Tetragonal Mg2BeZn2Te5 from first principles

This crystal was derived from Mg2CdZn2Te5 (I-4m2; itself a constructed crystal) by replacing Cd by Be.

Method
We optimised the atoms and lattice with plane-wave HSE06 in VASP, keeping the symmetry. For comparison we relaxed it with r2SCAN (VASP) and the machine-learned potential PET-MAD-S 1.6.

Computing times, on virtual CPUs of a shared Intel Xeon server
Method | k-points | One run
HSE06 (VASP) | 4×4×4 | 6.4 min on 16 CPUs
r2SCAN (VASP) | 6×6×6 | 7.7 min on 2 CPUs
revTPSS (VASP) | 6×6×6 | 16 min on 1 CPU
MN15 (VASP) | 3×3×3 | 4.3 min on 4 CPUs
PET-MAD-S 1.6 | n/a | under 1 s on 1 CPU
One run is the wall time to compute the 10-atom cell from scratch, at fixed geometry with those k-points, plus any analysis of its bands, orbitals and charges, which differs between methods. Semilocal runs correct the energies, forces and stresses of HSE06 (VASP) for a coarse k-mesh, and a single run's time leaves them out.

Spin-orbit coupling is left out of the properties listed below, though the crystal holds Te. The HSE06 k-mesh is coarse, which can put its gap about 0.05 eV off.

Structure
Tetragonal, I-4m2 (No. 119), with a = 4.324 Å, c = 31.352 Å
Mg 4e (0, 0, 0.1952)
Zn 4e (0, 0, 0.4090)
Be 2a (0, 0, 0)
Te 2c (0, 1/2, 1/4), 4f (0, 1/2, 0.0414), 4f (1/2, 0, 0.1402)

Mg has 4 Te at 2.76 Å; Be has 4 Te at 2.52 Å; Zn has 4 Te at 2.66 Å.

Stability
At 0 K, PET-MAD-S 1.6 finds no imaginary vibration in a supercell of 40 atoms.

Properties
Property | HSE06 | r2SCAN | PET-MAD-S 1.6
Band gap (eV) | 2.74 | 2.38 | n/a
Formation energy (eV/atom) | −0.724 | −0.712 | −0.743
Volume per atom (Å³) | 29.31 | 29.25 | 29.21
Bulk modulus (GPa) | n/a | n/a | 43
Harmonic-mean electron mass (m_e) | n/a | 0.199 | n/a
Harmonic-mean hole mass (m_e) | n/a | 0.37 | n/a

In HSE06 the gap is direct; the valence edge is mainly Te p; the conduction edge is mainly Te s and Zn s. MN15 typically makes a semiconductor's gap 1.1 eV too wide. The hybrid MN15 in the program VASP disagrees on the band gap, giving 3.80 eV. PBEsol in the program VASP disagrees on the formation energy, giving −0.526 eV/atom.